Relaxed surfaces of Sr3Rh4Ga4 (I-43m)

Miller indices refer to the conventional cell with roughly a = 7.8 Å. A slab's termination, or an adsorbate's site, needn't be the most stable one. Unless it was free, the lattice is the bulk crystal's, which may come from another functional.

A (110) slab (8 Ga, 8 Rh and 6 Sr atoms), relaxed in r2SCAN with the first 10 atoms held:
22
Lattice="6.7044 0 0 -2.2348 6.3209 0 0 0 24.9289" pbc="T T F"
Sr 4.47 1.58 10.437
Sr 0 4.741 10.437
Ga 0.843 1.192 11.109
Rh 3.89 5.502 11.755
Rh 1.738 0 13.174
Ga 4.175 0 13.174
Rh -0.579 1.639 13.174
Sr 2.235 3.16 13.174
Ga -1.392 3.936 13.174
Rh 3.89 5.502 14.593
Sr 4.399 6.222 7.41
Ga 3.136 0.727 7.74
Ga -0.36 3.199 7.74
Rh 3.934 3.091 7.853
Rh 1.603 4.739 7.853
Rh 1.577 2.23 9.001
Ga 3.092 4.373 9.778
Ga 0.831 1.175 15.175
Sr 4.401 1.38 16.044
Sr -0.166 4.61 16.044
Ga 2.999 4.241 16.355
Rh 1.699 2.402 16.982

A (110) slab (8 Ga, 8 Rh and 6 Sr atoms), relaxed in r2SCAN with the first 11 atoms held:
22
Lattice="6.7044 0 0 -2.2348 6.3209 0 0 0 24.9289" pbc="T T F"
Sr 4.399 6.222 6.16
Ga 3.136 0.727 6.49
Ga -0.36 3.199 6.49
Rh 3.934 3.091 6.603
Rh 1.603 4.739 6.603
Rh 1.577 2.23 7.751
Ga 3.092 4.373 8.528
Sr 4.47 1.58 9.187
Sr 0 4.741 9.187
Ga 0.843 1.192 9.859
Rh 3.89 5.502 10.505
Rh 1.774 0.02 11.886
Rh -0.572 1.679 11.886
Ga 4.197 0.054 11.977
Sr 2.268 3.208 11.967
Ga -1.348 3.975 11.977
Rh 3.941 5.573 13.334
Ga 0.87 1.23 13.88
Sr 4.498 1.488 14.832
Sr -0.096 4.736 14.832
Ga 3.059 4.325 15.111
Rh 1.746 2.469 15.675

A (110) slab (8 Ga, 8 Rh and 6 Sr atoms), relaxed in r2SCAN with the first 11 atoms held:
22
Lattice="6.7044 0 0 -2.2348 6.3209 0 0 0 24.9289" pbc="T T F"
Rh 1.699 2.402 6.697
Ga 2.999 4.241 7.324
Sr 4.401 1.38 7.634
Sr -0.166 4.61 7.634
Ga 0.831 1.175 8.504
Rh 3.89 5.502 9.086
Rh 1.738 0 10.505
Ga 4.175 0 10.505
Rh -0.579 1.639 10.505
Sr 2.235 3.16 10.505
Ga -1.392 3.936 10.505
Rh 3.872 5.476 11.91
Ga 0.828 1.171 12.578
Sr 4.49 1.563 13.259
Sr -0.023 4.754 13.259
Ga 3.079 4.355 13.898
Rh 1.566 2.215 14.678
Rh 3.923 3.078 15.826
Rh 1.594 4.724 15.826
Ga 3.123 0.711 15.94
Ga -0.37 3.181 15.94
Sr 4.386 6.203 16.285

A (110) slab with H2O added as an adsorbate (8 Ga, 2 H, 1 O, 8 Rh and 6 Sr atoms), relaxed in r2SCAN with the first 11 atoms held:
25
Lattice="6.7044 0 0 -2.2348 6.3209 0 0 0 24.9289" pbc="T T F"
Sr 4.399 6.222 6.16
Ga 3.136 0.727 6.49
Ga -0.36 3.199 6.49
Rh 3.934 3.091 6.603
Rh 1.603 4.739 6.603
Rh 1.577 2.23 7.751
Ga 3.092 4.373 8.528
Sr 4.47 1.58 9.187
Sr 0 4.741 9.187
Ga 0.843 1.192 9.859
Rh 3.89 5.502 10.505
Rh 1.771 0.036 11.885
Rh -0.585 1.69 11.863
Ga 4.194 0.071 12.005
Sr 2.283 3.229 11.969
Ga -1.326 3.999 12.005
Rh 3.937 5.579 13.346
Ga 0.85 1.255 13.842
Sr 4.585 1.504 14.887
Sr -0.052 4.868 14.908
Ga 3.13 4.293 15.132
Rh 1.61 2.573 15.643
H 2.557 1.084 16.611
O 3.138 0.207 16.66
H 3.366 0.037 17.582

A (110) slab with H2O added as an adsorbate (8 Ga, 2 H, 1 O, 8 Rh and 6 Sr atoms), relaxed in r2SCAN with the first 11 atoms held:
25
Lattice="6.7044 0 0 -2.2348 6.3209 0 0 0 24.9289" pbc="T T F"
Rh 1.699 2.402 6.697
Ga 2.999 4.241 7.324
Sr 4.401 1.38 7.634
Sr -0.166 4.61 7.634
Ga 0.831 1.175 8.504
Rh 3.89 5.502 9.086
Rh 1.738 0 10.505
Ga 4.175 0 10.505
Rh -0.579 1.639 10.505
Sr 2.235 3.16 10.505
Ga -1.392 3.936 10.505
Rh 3.87 5.474 11.914
Ga 0.831 1.172 12.574
Sr 4.509 1.565 13.27
Sr -0.025 4.766 13.257
Ga 3.087 4.378 13.924
Rh 1.556 2.223 14.669
Rh 3.896 3.054 15.844
Rh 1.568 4.708 15.833
Ga 3.081 0.686 15.894
Ga -0.398 3.16 15.917
Sr 4.41 6.157 16.421
H 5.066 1.532 18.133
H 4.606 0.14 18.524
O 5.401 0.693 18.502

A (110) slab with NH3 added as an adsorbate (8 Ga, 3 H, 1 N, 8 Rh and 6 Sr atoms), relaxed in r2SCAN with the first 11 atoms held:
26
Lattice="6.7044 0 0 -2.2348 6.3209 0 0 0 24.9289" pbc="T T F"
Rh 1.699 2.402 6.697
Ga 2.999 4.241 7.324
Sr 4.401 1.38 7.634
Sr -0.166 4.61 7.634
Ga 0.831 1.175 8.504
Rh 3.89 5.502 9.086
Rh 1.738 0 10.505
Ga 4.175 0 10.505
Rh -0.579 1.639 10.505
Sr 2.235 3.16 10.505
Ga -1.392 3.936 10.505
Rh 3.871 5.475 11.913
Ga 0.829 1.172 12.58
Sr 4.499 1.567 13.264
Sr -0.02 4.762 13.254
Ga 3.083 4.375 13.917
Rh 1.565 2.224 14.676
Rh 3.901 3.065 15.84
Rh 1.573 4.711 15.835
Ga 3.111 0.697 15.918
Ga -0.393 3.171 15.918
Sr 4.414 6.182 16.356
H 5.186 1.475 18.38
N 5.652 0.629 18.711
H 2.674 6.297 18.943
H 6.139 0.865 19.568

A (211) slab (12 Ga, 12 Rh and 9 Sr atoms), relaxed in r2SCAN with the first 14 atoms held:
33
Lattice="6.7044 0 0 0 10.9482 0 0 0 24.8814" pbc="T T F"
Ga 1.94 0 10.86
Rh 6.208 0 10.86
Sr 4.47 5.474 10.86
Ga 0.843 5.474 11.636
Ga 5.313 2.065 12.053
Ga 5.313 8.883 12.053
Sr 2.235 2.737 12.441
Sr 2.235 8.211 12.441
Rh 3.89 0 12.499
Rh 6.125 4.055 13.202
Rh 6.125 6.893 13.202
Sr 0 0 14.021
Rh 1.738 5.474 14.021
Ga 4.175 5.474 14.021
Sr 2.29 0 7.78
Ga 5.433 0 8.55
Ga 3.001 3.382 8.979
Ga 3.001 7.566 8.979
Sr 6.585 2.933 9.214
Sr 6.585 8.016 9.214
Rh 1.874 5.474 9.471
Rh 3.908 1.416 9.986
Rh 3.908 9.532 9.986
Ga 3.083 0 14.733
Ga 0.873 3.488 15.309
Ga 0.873 7.46 15.309
Rh 6.127 5.474 15.516
Sr 4.371 2.838 16.074
Sr 4.371 8.11 16.074
Rh 1.574 1.365 16.216
Rh 1.574 9.583 16.216
Rh 3.927 0 16.956
Ga 6.363 0 17.076

A (211) slab (12 Ga, 12 Rh and 9 Sr atoms), relaxed in r2SCAN with the first 18 atoms held:
33
Lattice="6.7044 0 0 0 10.9482 0 0 0 24.8814" pbc="T T F"
Sr 2.29 0 6.53
Ga 5.433 0 7.3
Ga 3.001 3.382 7.729
Ga 3.001 7.566 7.729
Sr 6.585 2.933 7.964
Sr 6.585 8.016 7.964
Rh 1.874 5.474 8.221
Rh 3.908 1.416 8.736
Rh 3.908 9.532 8.736
Ga 1.94 0 9.61
Rh 6.208 0 9.61
Sr 4.47 5.474 9.61
Ga 0.843 5.474 10.386
Ga 5.313 2.065 10.803
Ga 5.313 8.883 10.803
Rh 3.89 0 11.249
Sr 2.235 2.737 11.191
Sr 2.235 8.211 11.191
Rh 6.102 4.051 11.957
Rh 6.102 6.898 11.957
Sr 6.593 0 12.808
Rh 1.725 5.474 12.76
Ga 4.143 5.474 12.802
Ga 3.024 0 13.466
Ga 0.852 3.487 14.051
Ga 0.852 7.461 14.051
Rh 6.111 5.474 14.268
Sr 4.339 2.841 14.843
Sr 4.339 8.107 14.843
Rh 1.542 1.365 14.964
Rh 1.542 9.584 14.964
Rh 3.903 0 15.682
Ga 6.339 0 15.844

A (211) slab (12 Ga, 12 Rh and 9 Sr atoms), relaxed in r2SCAN with the first 18 atoms held:
33
Lattice="6.7044 0 0 0 10.9482 0 0 0 24.8814" pbc="T T F"
Ga 6.363 0 6.556
Rh 3.927 0 6.676
Rh 1.574 1.365 7.415
Rh 1.574 9.583 7.415
Sr 4.371 2.838 7.558
Sr 4.371 8.11 7.558
Rh 6.127 5.474 8.116
Ga 0.873 3.488 8.322
Ga 0.873 7.46 8.322
Ga 3.083 0 8.898
Sr 0 0 9.61
Rh 1.738 5.474 9.61
Ga 4.175 5.474 9.61
Rh 6.125 4.055 10.43
Rh 6.125 6.893 10.43
Rh 3.89 0 11.132
Sr 2.235 2.737 11.191
Sr 2.235 8.211 11.191
Ga 5.359 2.074 11.643
Ga 5.359 8.874 11.643
Ga 0.824 5.474 11.989
Sr 4.39 5.474 12.612
Rh 6.306 0 12.722
Ga 2.03 0 12.785
Rh 3.98 1.419 13.666
Rh 3.98 9.529 13.666
Rh 1.895 5.474 14.144
Sr 6.573 3.026 14.477
Sr 6.573 7.922 14.477
Ga 3.023 3.385 14.625
Ga 3.023 7.563 14.625
Ga 5.544 0 15.043
Sr 2.354 0 15.852

A (211) slab with H2O added as an adsorbate (12 Ga, 2 H, 1 O, 12 Rh and 9 Sr atoms), relaxed in r2SCAN with the first 18 atoms held:
36
Lattice="6.7044 0 0 0 10.9482 0 0 0 24.8814" pbc="T T F"
Sr 2.29 0 6.53
Ga 5.433 0 7.3
Ga 3.001 3.382 7.729
Ga 3.001 7.566 7.729
Sr 6.585 2.933 7.964
Sr 6.585 8.016 7.964
Rh 1.874 5.474 8.221
Rh 3.908 1.416 8.736
Rh 3.908 9.532 8.736
Ga 1.94 0 9.61
Rh 6.208 0 9.61
Sr 4.47 5.474 9.61
Ga 0.843 5.474 10.386
Ga 5.313 2.065 10.803
Ga 5.313 8.883 10.803
Rh 3.89 0 11.249
Sr 2.235 2.737 11.191
Sr 2.235 8.211 11.191
Rh 6.107 4.051 11.941
Rh 6.107 6.897 11.941
Rh 1.725 5.474 12.794
Ga 4.148 5.474 12.766
Sr 6.549 0 12.851
Ga 3.041 0 13.483
Ga 0.784 3.442 14.037
Ga 0.784 7.506 14.037
Rh 6.117 5.474 14.254
Rh 1.537 1.355 14.986
Sr 4.232 2.978 15.032
Sr 4.232 7.97 15.032
Rh 1.537 9.593 14.986
H 2.62 5.474 15.214
Rh 3.888 0 15.709
Ga 6.315 0 15.875
O 3.133 5.474 16.065
H 2.437 5.474 16.737

A (211) slab with H2O added as an adsorbate (12 Ga, 2 H, 1 O, 12 Rh and 9 Sr atoms), relaxed in r2SCAN with the first 18 atoms held:
36
Lattice="6.7044 0 0 0 10.9482 0 0 0 24.8814" pbc="T T F"
Sr 2.29 0 6.53
Ga 5.433 0 7.3
Ga 3.001 3.382 7.729
Ga 3.001 7.566 7.729
Sr 6.585 2.933 7.964
Sr 6.585 8.016 7.964
Rh 1.874 5.474 8.221
Rh 3.908 1.416 8.736
Rh 3.908 9.532 8.736
Ga 1.94 0 9.61
Rh 6.208 0 9.61
Sr 4.47 5.474 9.61
Ga 0.843 5.474 10.386
Ga 5.313 2.065 10.803
Ga 5.313 8.883 10.803
Rh 3.89 0 11.249
Sr 2.235 2.737 11.191
Sr 2.235 8.211 11.191
Rh 6.106 4.055 11.936
Rh 6.112 6.901 11.952
Sr 6.568 0.009 12.837
Rh 1.731 5.466 12.784
Ga 4.151 5.472 12.784
Ga 3.043 0.016 13.481
Ga 0.777 3.431 14.018
Ga 0.84 7.478 14.056
Rh 6.127 5.473 14.255
Sr 4.312 8.055 14.931
Rh 1.533 1.354 14.985
Sr 4.249 2.962 15.046
Rh 1.544 9.592 14.978
H 2.572 5.303 15.351
Rh 3.89 10.942 15.708
Ga 6.321 -0.001 15.864
O 3.073 5.077 16.171
H 2.379 4.988 16.837

A (211) slab with H2O added as an adsorbate (12 Ga, 2 H, 1 O, 12 Rh and 9 Sr atoms), relaxed in r2SCAN with the first 18 atoms held:
36
Lattice="6.7044 0 0 0 10.9482 0 0 0 24.8814" pbc="T T F"
Ga 6.363 0 6.556
Rh 3.927 0 6.676
Rh 1.574 1.365 7.415
Rh 1.574 9.583 7.415
Sr 4.371 2.838 7.558
Sr 4.371 8.11 7.558
Rh 6.127 5.474 8.116
Ga 0.873 3.488 8.322
Ga 0.873 7.46 8.322
Ga 3.083 0 8.898
Sr 0 0 9.61
Rh 1.738 5.474 9.61
Ga 4.175 5.474 9.61
Rh 6.125 4.055 10.43
Rh 6.125 6.893 10.43
Rh 3.89 0 11.132
Sr 2.235 2.737 11.191
Sr 2.235 8.211 11.191
Ga 5.356 2.07 11.649
Ga 5.354 8.879 11.629
Ga 0.832 5.472 11.987
Sr 4.416 5.486 12.614
Ga 2.007 0.006 12.787
Rh 6.28 10.94 12.752
Rh 3.936 9.5 13.636
Rh 3.959 1.412 13.667
Rh 1.907 5.463 14.141
Sr 6.656 2.962 14.471
Sr 6.58 7.93 14.456
Ga 3.104 3.419 14.61
Ga 3.016 7.551 14.653
Ga 5.438 10.88 15.054
Sr 2.304 0.033 15.875
H 6.46 1.236 16.851
O 0.573 1.806 16.921
H 0.484 2.381 17.692

A (211) slab with NH3 added as an adsorbate (12 Ga, 3 H, 1 N, 12 Rh and 9 Sr atoms), relaxed in r2SCAN with the first 18 atoms held:
37
Lattice="6.7044 0 0 0 10.9482 0 0 0 24.8814" pbc="T T F"
Sr 2.29 0 6.53
Ga 5.433 0 7.3
Ga 3.001 3.382 7.729
Ga 3.001 7.566 7.729
Sr 6.585 2.933 7.964
Sr 6.585 8.016 7.964
Rh 1.874 5.474 8.221
Rh 3.908 1.416 8.736
Rh 3.908 9.532 8.736
Ga 1.94 0 9.61
Rh 6.208 0 9.61
Sr 4.47 5.474 9.61
Ga 0.843 5.474 10.386
Ga 5.313 2.065 10.803
Ga 5.313 8.883 10.803
Rh 3.89 0 11.249
Sr 2.235 2.737 11.191
Sr 2.235 8.211 11.191
Rh 6.108 6.894 11.945
Rh 6.106 4.052 11.958
Rh 1.733 5.479 12.762
Ga 4.147 5.5 12.807
Sr 6.598 10.929 12.804
Ga 3.035 10.923 13.472
Ga 0.824 7.482 14.029
Ga 0.877 3.495 14.063
Rh 6.124 5.47 14.264
Sr 4.368 2.819 14.758
Rh 1.537 1.362 14.967
Sr 4.33 8.059 14.992
Rh 1.51 9.597 14.97
Rh 3.874 0.023 15.7
Ga 6.313 0.015 15.844
H 2.48 6.341 16.867
N 3.019 7.162 17.127
H 2.344 7.927 17.18
H 3.377 7.007 18.064
